Relaxed crystal structures

BaCdSe2 (Pnma), relaxed in HSEsol:
{"group": "Pnma", "cell": {"a": 7.514, "b": 4.295, "c": 14.416}, "sites": [["Ba", "4c", 0.1264, 0.25, 0.1453], ["Cd", "4c", 0.4028, 0.25, 0.8986], ["Se", "4c", 0.1106, 0.25, 0.7428], ["Se", "4c", 0.237, 0.25, 0.4768]]}
